Relaxed structures: amorphous W45B40Mo15

A learned potential made each cell by melting and quenching, and DFT then relaxed it at 0 K.

A cell of the glass, with its volume free (40 B, 15 Mo and 45 W atoms), relaxed in r2SCAN:
100
Lattice="10.6716 0 0 0 10.6716 0 0 0 10.6716" pbc="T T T"
W 0.785 2.945 0.558
W 2.189 0.718 0.745
Mo 7.431 2.047 0.719
W 3.449 3.932 0.671
B 8.873 6.301 0.715
W 5.698 8.533 0.976
W 8.807 8.615 1.1
B 4.565 10.667 1.077
W 9.685 0.483 1.17
W 0.397 6.945 1.18
B 5.533 3.238 1.345
W 3.152 6.515 1.277
B 7.302 10.366 1.3
B 7.351 6.869 1.395
B 9.458 2.892 1.57
B 1.511 4.971 1.561
W 5.508 5.606 1.778
W 3.156 9.081 1.823
Mo 7.829 4.642 2.048
W 3.796 1.599 2.503
B 8.97 6.604 2.48
Mo 0.566 9.307 2.478
B 7.595 0.745 2.657
B 4.452 3.753 2.665
W 0.578 1.735 2.944
Mo 10.416 4.6 2.86
B 2.105 0.15 3.061
Mo 5.589 10.307 3.193
W 6.154 2.423 3.307
W 7.146 8.031 3.291
W 2.335 3.991 3.414
W 1.586 6.823 3.455
B 9.512 7.974 3.49
W 4.374 7.178 3.732
W 8.717 2.482 3.858
B 6.61 5.78 3.851
Mo 9.216 10.311 4.01
B 0.824 10.464 4.319
B 7.265 0.824 4.436
W 2.802 9.313 4.522
B 7.245 4.171 4.617
W 4.995 4.529 4.653
B 3.021 5.66 4.774
Mo 8.798 5.906 4.774
B 5.09 8.992 4.882
B 0.039 1.123 5.086
B 8.458 8.28 5.088
Mo 2.306 1.271 5.187
W 0.022 3.373 5.35
W 0.268 8.332 5.362
W 6.312 7.103 5.634
B 2.61 7.335 5.562
B 4.252 10.482 5.649
Mo 1.06 5.685 5.93
W 6.808 9.94 5.895
W 6.483 2.376 6.001
B 8.429 3.665 5.969
W 2.912 3.622 6.106
B 9.031 9.554 6.153
W 9.043 1.136 6.565
B 0.643 1.209 6.779
W 4.008 5.982 6.753
Mo 4.333 8.608 6.941
W 6.73 4.959 7.246
B 10.477 7.101 7.276
W 8.272 7.624 7.274
W 2.218 10.113 7.404
W 4.678 0.911 7.499
B 2.282 1.74 7.548
B 7.031 0.72 7.622
W 9.418 5.123 7.569
Mo 10.363 9.44 7.842
B 2.266 5.12 7.859
W 1.83 7.415 7.924
W 0.674 3.389 7.961
B 5.873 7.088 7.963
B 5.727 2.78 8.291
W 8.037 2.844 8.497
W 6.461 9.395 8.594
W 3.539 3.396 8.655
B 2.792 1.049 9.09
W 0.398 1.059 9.14
B 6.35 1.149 9.177
B 8.507 8.773 9.274
Mo 8.424 0.341 9.419
Mo 4.128 5.976 9.379
B 5.094 7.914 9.393
Mo 10.026 7.182 9.518
W 4.075 9.938 9.666
W 1.354 5.118 9.857
W 7.101 6.693 9.85
W 6.158 4.161 10.035
B 9.916 9.554 10.027
B 1.935 7.143 10.098
W 1.419 9.212 10.183
B 9.444 2.212 10.345
W 9.259 4.417 10.305
Mo 4.651 1.8 10.378
B 3.517 7.985 10.364
B 6.178 0.067 10.654

A cell of the glass, with its volume free (40 B, 15 Mo and 45 W atoms), relaxed in r2SCAN:
100
Lattice="10.6634 0 0 0 10.6634 0 0 0 10.6634" pbc="T T T"
W 2.073 4.478 0.015
Mo 9.219 1.524 0.11
W 6.428 2.098 0.143
Mo 7.29 7.298 0.448
W 4.479 7.919 0.445
B 4.479 1.009 0.457
Mo 8.303 4.071 0.548
B 10.512 3.212 0.729
B 3.573 5.926 0.915
W 10.46 5.325 1.335
Mo 2.043 7.653 1.442
B 9.943 10.321 1.374
B 2.264 2.919 1.637
W 9.875 8.042 1.607
W 0.758 1.313 1.778
B 7.796 1.795 1.847
W 4.369 3.118 1.794
W 3.179 10.423 1.834
B 6.021 8.531 1.859
Mo 7.788 10.03 1.863
B 1.036 9.656 2.165
B 0.717 3.478 2.337
B 7.655 5.802 2.302
B 9.276 1.105 2.396
W 5.464 6.118 2.371
W 5.638 0.795 2.454
W 2.413 5.032 2.592
W 6.777 3.603 2.76
B 8.834 4.598 2.804
B 0.493 6.671 2.945
B 9.245 6.347 3.095
B 0.877 8.343 3.281
W 4.353 8.354 3.417
W 7.51 7.975 3.469
B 1.725 0.32 3.628
W 10.143 10.122 3.715
W 2.445 2.58 3.862
B 4.871 2.403 3.955
W 7.817 1.287 4.121
W 10.471 2.098 4.187
B 8.626 3.513 4.246
W 0.025 4.761 4.209
B 6.425 10.163 4.267
W 4.599 4.642 4.444
W 2.253 6.858 4.384
Mo 3.999 0.134 4.479
B 5.765 6.802 4.597
Mo 7.706 5.562 4.688
W 10.11 7.588 4.826
B 2.298 4.587 4.905
B 4.202 7.07 5.397
W 6.676 3.154 5.619
W 8.17 9.326 5.712
W 5.506 8.793 5.84
B 10.541 9.621 5.783
W 1.37 0.632 5.904
W 3.949 2.188 6.146
W 2.474 8.77 6.073
W 9.393 0.952 6.429
W 9.421 3.858 6.488
Mo 1.353 3.416 6.584
W 6.371 0.619 6.663
B 4.958 4.14 6.652
W 3.201 5.541 6.708
B 4.177 10.467 6.77
B 7.472 4.783 6.901
Mo 5.799 6.233 6.89
W 0.718 6.25 6.904
Mo 8.851 6.566 6.959
B 5.684 2.747 7.589
Mo 10.512 8.847 7.738
B 8.264 10.175 7.756
B 2.46 1.856 7.935
B 2.058 7.945 8.093
W 7.119 8.359 8.186
W 7.87 2.702 8.333
W 2.292 10.309 8.313
W 4.401 8.724 8.381
Mo 0.209 1.522 8.53
W 3.818 3.674 8.539
B 1.716 4.892 8.451
B 8.807 0.776 8.703
Mo 4.705 0.986 8.768
B 7.087 0.322 8.928
B 1.601 3.162 8.871
W 7.509 5.451 9.031
B 6.002 3.474 9.117
W 10.295 4.242 9.137
B 8.896 7.405 9.236
W 3.315 6.365 9.286
B 5.664 6.929 9.313
Mo 0.515 7.007 9.718
B 2.511 8.443 9.833
W 8.931 9.56 9.973
B 3.612 10.087 10.244
Mo 2.551 1.702 10.334
B 9.238 6.081 10.294
W 5.363 4.962 10.544
W 0.919 9.91 10.54
W 5.995 9.968 10.597

A cell of the glass, with its volume free (40 B, 15 Mo and 45 W atoms), relaxed in r2SCAN:
100
Lattice="10.6924 0 0 0 10.6924 0 0 0 10.6924" pbc="T T T"
W 5.481 8.138 0.136
W 5.057 0.049 0.244
B 2.973 1.014 0.433
W 6.898 2.283 0.538
W 5.814 4.869 0.455
B 3.865 6.464 0.628
Mo 10.64 7.71 0.894
W 9.593 4.402 1.165
W 1.455 2.842 1.288
W 7.753 6.566 1.379
Mo 7.734 10.131 1.408
Mo 1.729 5.491 1.467
B 3.373 10.163 1.546
Mo 1.29 0.104 1.59
B 9.981 9.696 1.831
B 7.547 4.287 1.856
W 2.631 8.127 1.919
Mo 3.973 4.331 2.115
B 6.039 0.936 2.217
B 6.633 8.333 2.18
W 9.865 1.524 2.305
W 3.747 1.53 2.437
Mo 4.903 6.869 2.542
B 6.364 5.292 2.701
B 8.54 3.153 3.021
B 0.874 6.913 2.954
W 6.16 3.097 3.07
W 9.131 7.881 3.095
W 5.053 9.716 3.086
B 9.177 10.152 3.242
B 2.198 3.753 3.326
B 2.712 10.219 3.285
W 0.135 4.349 3.486
W 0.696 9.068 3.663
W 7.69 1.046 3.874
W 8.326 5.219 3.929
B 5.354 1.142 4.022
W 1.45 1.602 4.066
Mo 2.788 5.913 4.232
B 8.064 9.469 4.347
W 6.699 7.692 4.4
B 4.285 7.819 4.397
W 3.842 3.054 4.597
B 7.495 3.263 4.811
W 5.654 5.089 4.896
W 9.649 2.664 5.15
W 0.182 6.596 5.074
W 9.786 0.049 5.334
W 3.698 0.241 5.374
B 1.482 10.16 5.405
B 4.989 8.971 5.484
B 9.893 4.742 5.825
B 8.829 6.174 5.924
B 0.729 8.63 5.912
Mo 5.902 2.223 5.972
Mo 1.384 3.947 5.956
W 6.751 10.239 5.961
W 9.108 8.393 6.164
B 2.875 2.161 6.315
W 4.458 6.972 6.419
W 7.872 4.32 6.736
W 1.024 1.104 6.835
W 3.871 4.128 7.076
W 1.998 6.482 7.055
W 7.063 6.976 7.069
B 5.819 5.187 7.232
Mo 8.285 1.656 7.358
W 2.285 9.26 7.375
B 8.806 10.205 7.442
B 0.292 8.013 7.527
B 2.229 2.751 7.834
B 7.505 9.03 7.763
B 6.15 0.941 7.866
W 10.398 3.176 7.932
W 10.097 5.915 7.853
W 5.175 9.277 8.013
Mo 3.903 1.11 8.103
B 3.55 7.806 8.37
B 10.13 0.838 8.507
W 6.016 3.311 8.515
B 0.887 10.466 8.634
B 8.215 3.502 8.898
Mo 1.89 4.57 9.028
W 4.54 5.969 8.986
W 9.184 8.105 9.029
B 6.87 8.087 9.104
B 0.679 8.795 9.112
Mo 7.464 5.672 9.318
B 5.779 1.411 9.502
Mo 7.49 10.464 9.475
W 1.467 1.666 9.617
B 9.542 4.5 9.617
Mo 2.177 7.083 9.916
W 2.611 9.734 10.004
B 0.292 3.582 10.191
W 9.332 2.065 10.303
W 4.013 2.839 10.31
B 9.413 6.183 10.349
W 10.223 10.254 10.406
B 3.372 4.957 10.647

A cell of the glass, with its volume free (40 B, 15 Mo and 45 W atoms), relaxed in r2SCAN:
100
Lattice="10.6535 0 0 0 10.6535 0 0 0 10.6535" pbc="T T T"
W 10.408 4.967 0.021
B 8.159 5.601 0.03
B 5.823 2.756 0.15
B 4.706 5.61 0.448
W 2.573 9.97 0.656
W 7.837 3.544 1.012
Mo 2.428 5.505 1.005
B 0.3 6.703 1.134
W 4.298 7.79 1.067
B 9.178 9.199 1.065
W 9.005 0.995 1.155
B 10.161 3.094 1.209
B 2.627 2.965 1.261
B 0.44 0.221 1.468
B 4.77 10.246 1.49
W 6.887 9.056 1.643
Mo 4.781 3.743 1.746
W 6.289 1.365 1.808
B 0.734 4.222 1.932
W 6.551 5.811 1.891
W 0.54 8.6 1.954
W 8.787 7.211 2.235
B 4.204 5.947 2.505
W 3.475 1.255 2.696
W 0.839 2.056 2.694
B 1.538 10.477 2.681
B 7.788 10.6 2.885
B 6.672 3.413 3.114
Mo 3.295 9.184 3.107
B 10.611 3.995 3.449
W 2.623 4.107 3.361
W 0.425 6.169 3.382
Mo 9.997 0.042 3.716
W 5.35 7.692 3.747
W 5.56 10.428 3.782
B 7.351 6.639 3.916
B 9.952 8.384 3.888
W 8.471 4.529 4.058
B 1.744 0.542 4.164
W 7.689 1.65 4.235
B 9.841 2.62 4.265
W 5.475 5.125 4.314
W 7.823 8.969 4.479
B 2.364 2.098 4.606
W 2.813 6.55 4.563
W 4.78 2.511 4.707
W 1.375 9.013 4.708
B 6.798 3.571 5.213
W 9.238 6.699 5.328
B 3.702 8.543 5.283
B 3.558 4.567 5.443
B 6.816 7.2 5.525
W 0.633 4.292 5.574
Mo 3.347 0.163 5.659
B 5.858 0.742 5.7
B 0.926 6.768 5.79
W 0.469 1.298 5.868
B 6.551 2.211 6.274
W 8.799 2.787 6.405
Mo 4.79 6.789 6.429
W 10.095 8.89 6.382
W 5.532 9.301 6.388
B 9.513 4.797 6.676
W 8.023 0.158 6.774
W 2.754 2.727 6.752
W 7.337 5.303 6.775
B 1.411 10.252 6.923
Mo 4.978 4.122 7.125
W 2.416 5.433 7.245
Mo 2.281 8.179 7.152
Mo 7.606 8.068 7.573
Mo 5.055 1.281 7.771
B 6.845 3.073 7.797
W 10.579 6.297 7.891
B 1.214 1.145 8.08
B 6.512 10.211 8.23
Mo 0.664 3.444 8.333
B 6.029 6.397 8.275
B 9.408 9.495 8.327
B 0.183 8.446 8.445
W 9.649 1.24 8.571
Mo 2.858 10.443 8.588
B 2.704 1.978 8.832
W 8.692 4.017 8.771
B 7.81 6.134 8.839
Mo 3.996 6.495 9.123
B 1.64 5.321 9.407
Mo 7.069 1.618 9.514
W 6.216 4.508 9.594
W 3.428 3.923 9.705
B 3.395 8.565 9.687
W 5.236 9.743 9.927
W 7.952 9.825 9.903
W 9.351 7.513 10.147
Mo 1.514 7.586 10.053
W 0.073 9.99 10.106
B 9.7 2.744 10.245
W 6.555 7.231 10.298
W 1.142 1.798 10.524
W 4.085 1.41 10.631

A cell of the glass, with its volume free (40 B, 15 Mo and 45 W atoms), relaxed in r2SCAN:
100
Lattice="10.613 0 0 0 10.613 0 0 0 10.613" pbc="T T T"
W 1.629 2.282 0.168
B 0.854 5.034 0.151
B 10.492 6.481 0.158
W 6.062 1.727 0.361
B 4.037 8.074 0.378
W 7.732 9.861 0.491
B 3.815 2.998 0.643
W 2.019 6.888 0.569
W 0.984 10.423 0.662
B 3.647 4.98 0.872
W 3.718 0.589 0.953
Mo 7.353 5.501 1.283
B 7.497 7.741 1.281
B 10.501 2.801 1.695
W 10.181 8.215 1.674
W 8.141 3.053 1.842
W 5.451 9.299 1.829
W 1.98 4.298 2.021
W 4.439 6.568 2.128
B 3.197 2.384 2.244
Mo 10.107 5.35 2.157
W 2.608 8.935 2.428
Mo 9.388 0.729 2.485
W 4.966 3.67 2.541
B 8.469 6.89 2.511
B 1.433 6.866 2.723
W 6.516 1.034 2.804
Mo 1.437 1.32 2.888
B 0.538 9.9 2.895
W 7.962 9.125 3.053
B 3.331 5.167 3.58
Mo 6.478 7.142 3.577
W 3.973 0.537 3.822
B 4.528 8.707 3.818
W 10.244 3.149 3.997
Mo 7.679 4.505 3.966
B 0.985 7.975 4.017
B 8.161 2.121 4.135
B 8.074 0.369 4.369
W 2.835 3.193 4.495
Mo 1.078 5.393 4.546
W 9.473 6.84 4.456
W 3.122 7.199 4.538
Mo 9.815 9.369 4.791
W 6.134 9.836 4.906
W 1.691 10.124 4.888
W 5.71 2.421 5.045
B 1.024 1.758 5.148
W 4.895 5.188 5.083
B 5.222 7.755 5.36
B 7.752 8.202 5.367
B 9.535 4.791 5.555
B 4.79 0.625 5.968
W 9.532 1.023 6.003
W 7.17 6.082 6.021
W 8.034 3.163 6.313
W 1.204 7.796 6.396
B 7.949 9.648 6.368
B 0.056 5.818 6.497
W 3.828 9.3 6.531
Mo 2.793 1.416 6.557
B 4.294 3.54 6.557
B 4.348 7.002 6.654
W 0.596 3.457 6.781
W 2.666 5.451 6.805
W 9.198 7.725 7.117
B 10.556 9.667 7.053
Mo 6.622 0.749 7.242
B 5.926 3.193 7.215
B 1.7 9.888 7.271
W 6.252 8.299 7.401
B 2.868 3.452 7.497
B 4.517 0.541 7.692
W 8.963 5.11 7.877
B 8.586 1.491 8.143
Mo 5.278 5.452 8.1
B 7.305 6.596 8.264
W 0.33 0.919 8.363
B 9.523 2.937 8.389
B 2.008 2.424 8.543
W 8.681 9.904 8.503
W 0.692 6.07 8.689
W 3.347 7.635 8.677
Mo 4.421 2.382 8.9
Mo 2.816 0.057 9.023
W 7.255 3.131 9.025
B 0.474 3.203 9.08
W 0.702 8.705 9.105
B 7.341 0.821 9.414
W 5.414 10.048 9.427
W 2.744 4.509 9.551
B 7.408 5.425 9.588
W 8.789 7.4 9.858
W 6.057 7.396 10.127
B 4.119 6.273 10.341
W 9.308 1.561 10.443
Mo 9.452 4.379 10.376
B 9.754 9.551 10.446
B 2.628 9.031 10.539
Mo 5.493 4.456 10.597

A cell of the glass, with its volume free (40 B, 15 Mo and 45 W atoms), relaxed in r2SCAN:
100
Lattice="10.6487 0 0 0 10.6487 0 0 0 10.6487" pbc="T T T"
W 6.135 7.23 0.115
B 8.953 0.348 0.265
W 3.546 5.858 0.304
B 2.488 3.807 0.392
W 3.639 0.09 0.647
B 9.726 9.389 0.592
W 0.86 0.244 0.862
B 10.347 5.95 0.96
B 1.342 6.361 1.073
B 7.858 1.447 1.187
B 6.273 2.251 1.185
B 4.971 8.825 1.215
B 10.096 4.004 1.342
Mo 4.12 2.956 1.476
B 7.263 5.712 1.472
W 8.75 7.513 1.475
W 7.337 9.839 1.612
W 2.417 8.2 1.699
W 1.281 2.715 1.843
B 5.181 0.991 1.914
B 4.363 7.217 1.917
W 7.856 3.563 1.981
B 9.216 5.346 2.068
B 2.323 10.232 2.441
W 5.26 5.188 2.479
Mo 9.604 1.559 2.71
W 10.376 9.443 2.722
Mo 2.512 5.341 2.884
W 6.37 7.578 2.921
B 1.131 0.69 3.13
W 0.198 6.839 3.07
W 4.621 9.661 3.229
Mo 6.776 1.193 3.326
W 3.398 1.334 3.414
B 8.482 10.386 3.534
W 10.534 4.169 3.674
B 3.627 3.621 3.794
W 7.972 5.609 3.922
B 6.716 9.535 4.033
B 8.25 3.133 4.143
W 3.843 7.25 4.211
W 5.891 3.388 4.414
W 1.978 9.478 4.502
B 5.791 5.839 4.55
W 8.594 8.293 4.601
B 0.155 8.386 4.719
B 2.07 4.149 4.802
Mo 1.106 2.033 4.879
B 9.579 2.276 4.89
B 7.748 10.509 5.044
B 9.982 6.061 5.1
W 10.006 0.082 5.178
B 3.387 0.193 5.401
W 1.566 6.525 5.495
W 5.558 0.291 5.75
W 4.002 4.987 5.782
Mo 3.525 2.406 5.871
Mo 6.034 7.658 5.85
W 7.665 1.927 6.012
B 8.485 6.365 6.069
W 9.446 4.1 6.183
W 6.835 4.863 6.436
B 3.776 6.976 6.501
B 8.99 7.864 6.696
Mo 3.472 9.006 6.794
Mo 0.503 8.708 6.879
W 8.213 9.917 7.144
Mo 1.759 0.558 7.172
W 1.432 3.896 7.179
W 10.11 1.724 7.498
W 5.393 2.939 7.61
Mo 10.341 6.184 7.641
B 6.451 0.881 7.73
B 2.989 2.321 7.907
B 8.496 4.961 8.028
Mo 2.281 6.619 8.214
W 7.653 7.026 8.244
W 5.832 9.202 8.191
Mo 5.046 6.205 8.313
B 9.463 8.379 8.256
W 7.852 2.875 8.546
B 9.97 3.943 8.516
B 1.871 9.042 8.508
W 4.223 0.62 8.595
B 6.884 4.915 8.708
W 3.448 4.103 9.034
B 8.59 0.751 9.085
W 10.55 10.277 9.151
B 2.171 10.361 9.572
W 1.757 2 9.705
W 3.711 8.531 9.745
W 7.994 9.168 9.814
Mo 6.5 1.049 10.012
W 0.825 4.766 10.049
W 10.492 7.561 9.997
Mo 8.658 5.127 10.282
B 1.969 7.229 10.349
W 9.705 2.394 10.442
B 5.723 9.553 10.443
W 5.949 4.197 10.547
